Relaxed structures from a DFT study of interstitial H at the C core of the Lomer edge dislocation in SiC (F-43m)

They can include metastable forms and reference structures, such as a clean host or a free molecule. Learned potentials proposed many of the starting structures, and made any amorphous part.

The defect in the perfect supercell (C288HSi288, charge -1), relaxed in r2SCAN:
577
Lattice="16.0065 -15.0911 0 16.0065 15.0911 0 0 0 12.3218" pbc="T T T"
C 16.01 -13.204 0
Si 17.785 -12.576 0
C 12.451 -10.688 0
C 17.787 -10.689 0
Si 14.228 -10.062 0
Si 19.565 -10.06 0
C 8.894 -8.173 0
C 14.229 -8.174 0
C 19.565 -8.174 0
Si 10.672 -7.546 0
Si 16.008 -7.546 0
Si 21.344 -7.544 0
C 10.672 -5.659 0
C 16.007 -5.659 0
C 21.342 -5.659 0
Si 7.115 -5.03 0
Si 12.451 -5.031 0
Si 17.787 -5.03 0
C 7.116 -3.143 0
C 12.451 -3.144 0
C 17.786 -3.144 0
C 23.114 -3.143 0.004
Si 3.558 -2.515 0.001
Si 8.894 -2.515 0
Si 14.23 -2.516 0
Si 24.898 -2.522 0.006
C 3.56 -0.628 0
C 8.895 -0.629 0
C 14.229 -0.629 0
C 19.562 -0.628 0.002
C 24.9 -0.628 -0.001
C 30.244 -0.629 0.003
Si 0.002 -0.002 0.001
Si 5.337 0 0
Si 10.673 0 0
Si 16.008 0 0
Si 21.343 -0.002 0.001
Si 26.684 0.005 0.006
C 5.338 1.887 0
C 10.673 1.886 0
C 16.008 1.886 0
C 21.342 1.887 0.001
C 26.676 1.894 0.004
Si 7.116 2.516 0
Si 12.452 2.516 0
Si 17.787 2.515 0
Si 23.123 2.517 0.001
C 7.116 4.401 0
C 12.452 4.4 0
C 17.787 4.402 0
C 23.12 4.405 0.002
Si 8.895 5.032 0
Si 14.23 5.031 0.001
Si 19.566 5.03 0
C 8.895 6.915 0
C 14.231 6.914 0.001
C 19.565 6.917 0
Si 10.675 7.546 0.001
Si 16.008 7.547 0.001
Si 21.343 7.546 0
C 10.675 9.424 0.003
C 16.009 9.431 0.001
C 21.344 9.433 0
Si 17.785 10.061 0.001
C 17.79 11.947 0.001
Si 15.117 -12.578 1.54
C 15.119 -10.69 1.54
C 20.455 -10.689 1.54
Si 11.561 -10.062 1.54
Si 16.896 -10.061 1.54
C 11.561 -8.173 1.54
C 16.897 -8.174 1.54
C 22.233 -8.174 1.54
Si 8.005 -7.545 1.54
Si 13.34 -7.546 1.54
Si 18.676 -7.545 1.54
C 8.005 -5.658 1.54
C 13.34 -5.659 1.54
C 18.675 -5.659 1.541
C 24.012 -5.659 1.54
Si 9.783 -5.03 1.54
Si 15.118 -5.031 1.54
Si 20.455 -5.029 1.54
Si 25.793 -5.028 1.539
C 4.449 -3.143 1.541
C 9.783 -3.143 1.54
C 15.118 -3.144 1.54
C 20.451 -3.144 1.542
C 25.79 -3.143 1.546
Si 6.226 -2.515 1.54
Si 11.562 -2.515 1.54
Si 16.897 -2.515 1.54
Si 22.231 -2.515 1.54
Si 27.571 -2.517 1.53
C 0.894 -0.629 1.541
C 6.228 -0.628 1.54
C 11.562 -0.629 1.54
C 16.896 -0.629 1.541
C 22.23 -0.628 1.541
C 27.568 -0.628 1.546
Si 2.669 0 1.541
Si 8.005 0.001 1.54
Si 13.341 0 1.54
Si 18.675 0 1.541
Si 24.013 -0.001 1.538
Si 29.345 -0.003 1.539
C 2.67 1.887 1.54
C 8.005 1.886 1.54
C 13.341 1.885 1.54
C 18.675 1.887 1.54
C 24.009 1.888 1.541
C 29.347 1.886 1.54
Si 4.447 2.516 1.54
Si 9.784 2.516 1.54
Si 15.119 2.515 1.54
Si 20.455 2.515 1.54
Si 25.789 2.517 1.54
C 9.784 4.401 1.541
C 15.119 4.4 1.541
C 20.454 4.403 1.54
C 25.788 4.405 1.542
Si 6.227 5.032 1.54
Si 11.563 5.031 1.541
Si 16.898 5.031 1.54
Si 22.233 5.031 1.541
C 11.563 6.913 1.542
C 16.898 6.916 1.541
C 22.232 6.919 1.541
Si 8.006 7.548 1.54
Si 13.34 7.549 1.54
Si 18.675 7.546 1.54
C 13.34 9.432 1.539
C 18.677 9.432 1.541
Si 15.116 10.063 1.54
Si 20.454 10.061 1.54
C 15.119 11.947 1.539
Si 16.895 12.575 1.54
C 16.008 -13.205 3.081
Si 17.785 -12.577 3.081
C 12.45 -10.689 3.081
C 17.787 -10.689 3.081
Si 14.228 -10.062 3.081
Si 19.565 -10.06 3.081
C 8.893 -8.172 3.081
C 14.229 -8.174 3.081
C 19.565 -8.174 3.081
Si 10.672 -7.546 3.081
Si 16.007 -7.546 3.081
Si 21.345 -7.544 3.081
C 10.672 -5.658 3.081
C 16.007 -5.659 3.081
C 21.343 -5.659 3.081
Si 7.115 -5.03 3.081
Si 12.451 -5.031 3.081
Si 17.786 -5.03 3.081
Si 23.124 -5.028 3.081
C 7.117 -3.143 3.081
C 12.451 -3.144 3.081
C 17.784 -3.144 3.081
C 23.12 -3.143 3.081
C 28.457 -3.143 3.08
Si 3.558 -2.515 3.08
Si 8.894 -2.515 3.081
Si 14.229 -2.515 3.081
Si 19.564 -2.515 3.081
Si 24.904 -2.515 3.081
C 3.561 -0.628 3.081
C 8.895 -0.629 3.081
C 14.229 -0.629 3.081
C 19.563 -0.628 3.081
C 24.898 -0.627 3.081
C 30.238 -0.629 3.081
Si 0 -0.002 3.081
Si 5.337 0 3.081
Si 10.673 0 3.081
Si 16.008 0 3.081
Si 21.345 0 3.081
Si 26.68 -0.004 3.081
C 5.338 1.887 3.081
C 10.673 1.886 3.081
C 16.008 1.886 3.081
C 21.342 1.888 3.081
C 26.677 1.888 3.081
Si 7.116 2.516 3.081
Si 12.452 2.515 3.081
Si 17.787 2.515 3.081
Si 23.122 2.514 3.081
Si 28.456 2.512 3.081
C 7.116 4.402 3.081
C 12.452 4.399 3.081
C 17.786 4.401 3.081
C 23.121 4.403 3.081
Si 8.895 5.032 3.081
Si 14.23 5.031 3.081
Si 19.565 5.031 3.081
Si 24.9 5.032 3.081
C 8.895 6.917 3.081
C 14.23 6.916 3.08
C 19.565 6.917 3.081
Si 10.674 7.547 3.081
Si 16.008 7.547 3.081
Si 21.343 7.547 3.081
C 10.674 9.431 3.081
C 16.009 9.432 3.081
C 21.344 9.433 3.081
Si 12.452 10.064 3.08
Si 17.785 10.061 3.081
C 17.788 11.947 3.08
Si 14.227 12.574 3.08
Si 15.117 -12.578 4.622
C 15.119 -10.69 4.621
C 20.455 -10.689 4.621
Si 11.561 -10.062 4.621
Si 16.896 -10.061 4.621
C 11.561 -8.173 4.621
C 16.897 -8.174 4.621
C 22.233 -8.174 4.621
Si 8.005 -7.545 4.621
Si 13.34 -7.546 4.621
Si 18.676 -7.545 4.621
C 8.005 -5.658 4.621
C 13.34 -5.659 4.621
C 18.675 -5.659 4.621
C 24.012 -5.659 4.621
Si 9.783 -5.03 4.621
Si 15.118 -5.031 4.621
Si 20.455 -5.029 4.621
Si 25.793 -5.028 4.622
C 4.449 -3.143 4.62
C 9.783 -3.143 4.621
C 15.118 -3.144 4.621
C 20.451 -3.144 4.62
C 25.79 -3.143 4.616
Si 6.226 -2.515 4.621
Si 11.562 -2.515 4.621
Si 16.897 -2.515 4.621
Si 22.232 -2.515 4.621
Si 27.571 -2.517 4.63
C 0.894 -0.629 4.62
C 6.228 -0.628 4.621
C 11.562 -0.629 4.621
C 16.896 -0.629 4.621
C 22.23 -0.628 4.62
C 27.568 -0.628 4.616
Si 2.669 0 4.62
Si 8.005 0.001 4.621
Si 13.341 0 4.621
Si 18.675 0 4.621
Si 24.013 -0.001 4.623
Si 29.346 -0.003 4.622
C 2.67 1.887 4.621
C 8.005 1.886 4.621
C 13.341 1.885 4.621
C 18.675 1.887 4.621
C 24.009 1.888 4.62
C 29.347 1.886 4.621
Si 4.447 2.516 4.621
Si 9.784 2.516 4.621
Si 15.119 2.515 4.621
Si 20.455 2.515 4.621
Si 25.789 2.516 4.621
C 9.784 4.401 4.621
C 15.119 4.4 4.62
C 20.454 4.403 4.621
C 25.788 4.405 4.62
Si 6.227 5.032 4.621
Si 11.563 5.031 4.62
Si 16.898 5.031 4.621
Si 22.233 5.031 4.621
C 11.563 6.913 4.62
C 16.898 6.916 4.621
C 22.232 6.919 4.62
Si 8.006 7.548 4.622
Si 13.34 7.549 4.621
Si 18.675 7.546 4.621
C 13.34 9.432 4.622
C 18.677 9.432 4.621
Si 15.117 10.063 4.621
Si 20.454 10.061 4.621
C 15.119 11.947 4.622
Si 16.895 12.575 4.621
C 16.01 -13.204 6.161
Si 17.785 -12.576 6.161
C 12.451 -10.688 6.161
C 17.787 -10.689 6.161
Si 14.228 -10.062 6.161
Si 19.565 -10.06 6.161
C 8.894 -8.173 6.161
C 14.229 -8.174 6.161
C 19.565 -8.174 6.161
Si 10.672 -7.546 6.161
Si 16.008 -7.546 6.161
Si 21.344 -7.544 6.161
C 10.672 -5.659 6.161
C 16.007 -5.659 6.161
C 21.342 -5.659 6.161
Si 7.115 -5.03 6.161
Si 12.451 -5.031 6.161
Si 17.787 -5.03 6.161
Si 23.123 -5.028 6.163
C 7.116 -3.143 6.161
C 12.451 -3.144 6.161
C 17.786 -3.144 6.161
C 23.115 -3.143 6.157
C 28.45 -3.138 6.175
Si 3.558 -2.515 6.16
Si 8.894 -2.515 6.161
Si 14.23 -2.516 6.161
Si 19.567 -2.515 6.163
Si 24.898 -2.522 6.155
C 3.56 -0.628 6.161
C 8.895 -0.629 6.161
C 14.229 -0.629 6.161
C 19.562 -0.628 6.16
C 24.9 -0.628 6.162
C 30.244 -0.629 6.158
Si 0.002 -0.002 6.16
Si 5.337 0 6.161
Si 10.673 0 6.161
Si 16.008 0 6.161
Si 21.343 -0.002 6.161
Si 26.684 0.005 6.155
C 5.338 1.887 6.161
C 10.673 1.886 6.161
C 16.008 1.886 6.161
C 21.342 1.887 6.16
C 26.676 1.893 6.157
Si 7.116 2.516 6.161
Si 12.452 2.516 6.161
Si 17.787 2.515 6.161
Si 23.123 2.517 6.161
Si 28.456 2.513 6.163
C 7.116 4.401 6.161
C 12.452 4.4 6.161
C 17.787 4.402 6.161
C 23.12 4.405 6.16
Si 8.895 5.032 6.161
Si 14.23 5.03 6.16
Si 19.566 5.03 6.161
Si 24.901 5.029 6.162
C 8.895 6.915 6.161
C 14.231 6.914 6.16
C 19.565 6.917 6.161
Si 10.675 7.546 6.16
Si 16.008 7.547 6.161
Si 21.343 7.546 6.161
C 10.675 9.425 6.158
C 16.009 9.431 6.16
C 21.344 9.433 6.161
Si 12.449 10.072 6.165
Si 17.785 10.062 6.161
C 17.79 11.947 6.16
Si 14.219 12.575 6.165
Si 15.118 -12.575 7.702
C 15.12 -10.687 7.701
C 20.454 -10.69 7.701
Si 11.561 -10.063 7.703
Si 16.897 -10.06 7.701
C 11.561 -8.174 7.701
C 16.898 -8.173 7.701
C 22.231 -8.177 7.701
Si 8.005 -7.546 7.702
Si 13.34 -7.546 7.702
Si 18.676 -7.544 7.702
C 8.005 -5.658 7.701
C 13.34 -5.659 7.701
C 18.676 -5.659 7.701
C 24.007 -5.666 7.702
Si 9.783 -5.031 7.701
Si 15.119 -5.031 7.701
Si 20.456 -5.028 7.703
Si 25.786 -5.035 7.693
C 25.768 -3.176 7.663
C 4.449 -3.143 7.701
C 9.783 -3.144 7.701
C 15.118 -3.144 7.701
C 20.455 -3.143 7.702
Si 6.226 -2.515 7.701
Si 11.562 -2.515 7.701
Si 16.898 -2.516 7.702
Si 22.243 -2.516 7.709
C 0.893 -0.628 7.701
C 6.227 -0.628 7.701
C 11.562 -0.629 7.701
C 16.896 -0.629 7.701
C 22.225 -0.628 7.697
C 27.591 -0.597 7.664
Si 2.668 0 7.701
Si 8.005 0 7.701
Si 13.341 0 7.701
Si 18.677 -0.001 7.702
Si 24.003 0.006 7.703
Si 29.35 0.005 7.693
C 2.67 1.887 7.701
C 8.005 1.886 7.701
C 13.341 1.886 7.701
C 18.675 1.886 7.701
C 24.008 1.894 7.697
C 29.352 1.893 7.702
Si 4.447 2.515 7.701
Si 9.784 2.516 7.701
Si 15.119 2.515 7.701
Si 20.456 2.514 7.701
Si 25.794 2.506 7.709
C 9.784 4.4 7.701
C 15.119 4.401 7.701
C 20.454 4.402 7.701
C 25.789 4.401 7.701
Si 6.226 5.031 7.701
Si 11.562 5.032 7.702
Si 16.898 5.031 7.701
Si 22.234 5.03 7.701
C 11.562 6.914 7.701
C 16.898 6.917 7.701
C 22.233 6.918 7.701
Si 8.004 7.546 7.702
Si 13.341 7.546 7.699
Si 18.675 7.546 7.701
C 13.343 9.425 7.697
C 18.676 9.432 7.701
Si 15.117 10.063 7.7
Si 20.453 10.061 7.701
C 15.127 11.948 7.697
Si 16.897 12.576 7.699
Si 27.535 -2.492 7.759
C 16.01 -13.204 9.242
Si 17.786 -12.576 9.242
C 12.451 -10.69 9.242
C 17.787 -10.689 9.242
Si 14.227 -10.063 9.242
Si 19.565 -10.06 9.242
C 8.894 -8.174 9.242
C 14.229 -8.174 9.242
C 19.565 -8.174 9.242
Si 10.672 -7.546 9.242
Si 16.008 -7.546 9.242
Si 21.345 -7.543 9.242
C 10.672 -5.659 9.242
C 16.008 -5.659 9.242
C 21.345 -5.658 9.242
Si 7.115 -5.03 9.242
Si 12.451 -5.031 9.242
Si 17.787 -5.03 9.242
Si 23.128 -5.018 9.242
C 28.502 -3.175 9.241
C 7.116 -3.143 9.242
C 12.451 -3.144 9.242
C 17.786 -3.144 9.242
C 23.139 -3.138 9.242
Si 3.558 -2.515 9.242
Si 8.894 -2.515 9.242
Si 14.23 -2.515 9.242
Si 19.568 -2.516 9.242
Si 24.971 -2.49 9.242
H 26.678 -1.886 9.242
C 3.56 -0.628 9.242
C 8.894 -0.629 9.242
C 14.229 -0.629 9.242
C 19.563 -0.629 9.242
C 24.855 -0.597 9.242
C 30.236 -0.629 9.242
Si 26.679 -0.074 9.242
Si 5.337 0 9.242
Si 10.673 0 9.242
Si 16.009 0 9.242
Si 21.346 -0.002 9.242
C 5.338 1.886 9.242
C 10.673 1.886 9.242
C 16.008 1.886 9.242
C 21.343 1.887 9.242
C 26.679 1.869 9.241
Si 7.115 2.516 9.242
Si 12.451 2.516 9.242
Si 17.788 2.515 9.242
Si 23.125 2.514 9.242
Si 28.449 2.506 9.242
C 7.116 4.401 9.242
C 12.452 4.4 9.242
C 17.787 4.402 9.242
C 23.121 4.404 9.242
Si 8.895 5.032 9.242
Si 14.23 5.031 9.242
Si 19.566 5.03 9.242
Si 24.902 5.028 9.242
C 8.894 6.915 9.242
C 14.23 6.915 9.242
C 19.565 6.917 9.242
Si 10.673 7.55 9.242
Si 16.007 7.547 9.242
Si 21.343 7.546 9.242
C 10.673 9.432 9.242
C 16.008 9.432 9.242
C 21.344 9.433 9.242
Si 12.46 10.056 9.242
Si 17.785 10.062 9.242
C 17.788 11.948 9.242
Si 14.237 12.569 9.242
Si 16.005 15.09 9.242
Si 27.534 -2.491 10.723
Si 15.118 -12.575 10.781
C 15.12 -10.687 10.782
C 20.454 -10.69 10.782
Si 11.561 -10.063 10.78
Si 16.897 -10.06 10.782
C 11.561 -8.174 10.782
C 16.898 -8.173 10.782
C 22.231 -8.177 10.782
Si 8.005 -7.546 10.781
Si 13.34 -7.546 10.781
Si 18.676 -7.544 10.781
C 8.005 -5.658 10.782
C 13.34 -5.659 10.782
C 18.676 -5.659 10.782
C 24.007 -5.666 10.781
Si 9.783 -5.031 10.782
Si 15.119 -5.031 10.782
Si 20.456 -5.028 10.78
Si 25.786 -5.035 10.79
C 25.767 -3.176 10.82
C 4.449 -3.143 10.782
C 9.783 -3.144 10.782
C 15.118 -3.144 10.782
C 20.455 -3.143 10.782
Si 6.226 -2.515 10.782
Si 11.562 -2.515 10.782
Si 16.898 -2.516 10.782
Si 22.243 -2.516 10.774
C 0.893 -0.628 10.782
C 6.227 -0.628 10.782
C 11.562 -0.629 10.782
C 16.896 -0.629 10.782
C 22.225 -0.628 10.786
C 27.591 -0.597 10.82
Si 2.668 0 10.782
Si 8.005 0 10.782
Si 13.341 0 10.782
Si 18.677 -0.001 10.782
Si 24.003 0.006 10.78
Si 29.349 0.005 10.79
C 2.67 1.887 10.782
C 8.005 1.886 10.782
C 13.341 1.886 10.782
C 18.675 1.886 10.782
C 24.008 1.894 10.786
C 29.352 1.893 10.781
Si 4.447 2.515 10.782
Si 9.784 2.516 10.782
Si 15.119 2.515 10.782
Si 20.456 2.514 10.782
Si 25.794 2.506 10.774
C 9.784 4.4 10.782
C 15.119 4.401 10.782
C 20.454 4.402 10.782
C 25.789 4.401 10.782
Si 6.226 5.031 10.782
Si 11.562 5.032 10.782
Si 16.898 5.031 10.782
Si 22.234 5.03 10.782
C 11.562 6.914 10.782
C 16.898 6.917 10.782
C 22.233 6.918 10.782
Si 8.004 7.546 10.781
Si 13.341 7.546 10.784
Si 18.675 7.546 10.782
C 13.343 9.425 10.785
C 18.676 9.432 10.782
Si 15.116 10.063 10.783
Si 20.453 10.061 10.782
C 15.127 11.948 10.785
Si 16.897 12.576 10.784
Si 23.123 -5.028 12.32
C 28.45 -3.138 12.307
Si 19.567 -2.515 12.321
Si 28.456 2.513 12.32
Si 24.901 5.029 12.321
Si 12.449 10.072 12.318
Si 14.218 12.574 12.318
